Relaxed crystal structures

NdNiSi3 (Cmmm), relaxed in r2SCAN:
{"group": "Cmmm", "cell": {"a": 3.993, "b": 21.214, "c": 4.049}, "sites": [["Nd", "4i", 0, 0.1682, 0], ["Ni", "4j", 0, 0.3923, 0.5], ["Si", "4i", 0, 0.4446, 0], ["Si", "4j", 0, 0.0555, 0.5], ["Si", "4j", 0, 0.2827, 0.5]]}

Ge3Si13 (P1), relaxed in r2SCAN:
{"group": "P1", "cell": {"a": 6.714, "b": 10.254, "c": 10.255, "alpha": 81.78, "beta": 70.9, "gamma": 83.74}, "sites": [["Ge", "1a", 0, 0, 0], ["Ge", "1a", 0.0008, 0.3736, 0.8759], ["Ge", "1a", 0.3724, 0.6059, 0.046], ["Ge", "1a", 0.5001, 0.8155, 0.062], ["Ge", "1a", 0.8728, 0.6735, 0.3581], ["Ge", "1a", 0.8739, 0.5506, 0.7305], ["Si", "1a", 0.0004, 0.2499, 0.2506], ["Si", "1a", -0.0003, 0.8787, 0.3754], ["Si", "1a", 0.0002, 0.755, 0.7478], ["Si", "1a", 0.0025, 0.498, 0.4966], ["Si", "1a", 0.3723, 0.8614, 0.2995], ["Si", "1a", 0.3725, 0.7369, 0.6708], ["Si", "1a", 0.3736, 0.1109, 0.5464], ["Si", "1a", 0.3746, 0.2329, 0.1717], ["Si", "1a", 0.3747, 0.4839, 0.4215], ["Si", "1a", 0.378, 0.9884, 0.9176], ["Si", "1a", 0.3794, 0.3597, 0.7941], ["Si", "1a", 0.4931, 0.6882, 0.4384], ["Si", "1a", 0.4962, 0.5636, 0.8082], ["Si", "1a", 0.499, 0.0631, 0.3134], ["Si", "1a", 0.5004, 0.1896, 0.9363], ["Si", "1a", 0.5008, 0.3127, 0.5613], ["Si", "1a", 0.5001, 0.4338, 0.1894], ["Si", "1a", 0.5002, 0.9393, 0.6854], ["Si", "1a", 0.8718, 0.1713, 0.857], ["Si", "1a", 0.8725, 0.0487, 0.2369], ["Si", "1a", 0.8722, 0.4203, 0.1126], ["Si", "1a", 0.8748, 0.2968, 0.4835], ["Si", "1a", 0.8739, 0.9249, 0.6084], ["Si", "1a", 0.8776, 0.7947, 0.982], ["Si", "1a", 0.9948, 0.6234, 0.1228], ["Si", "1a", 0.9994, 0.1264, 0.6239]]}

ScNi3Si2 (Pmmn), relaxed in r2SCAN:
{"group": "Pmmn", "origin": 2, "cell": {"a": 10.399, "b": 3.653, "c": 12.339}, "sites": [["Sc", "2a", 0.25, 0.25, 0.9789], ["Sc", "4f", 0.4354, 0.25, 0.7084], ["Ni", "2b", 0.25, 0.75, 0.8005], ["Ni", "2a", 0.25, 0.25, 0.5217], ["Ni", "4f", 0.551, 0.25, 0.9319], ["Ni", "4f", 0.3718, 0.25, 0.207], ["Ni", "2b", 0.75, 0.25, 0.658], ["Ni", "4f", 0.5822, 0.25, 0.4937], ["Si", "2b", 0.25, 0.75, 0.6258], ["Si", "4f", 0.4366, 0.75, 0.884], ["Si", "2b", 0.25, 0.75, 0.1532], ["Si", "4f", 0.6028, 0.75, 0.6112]]}
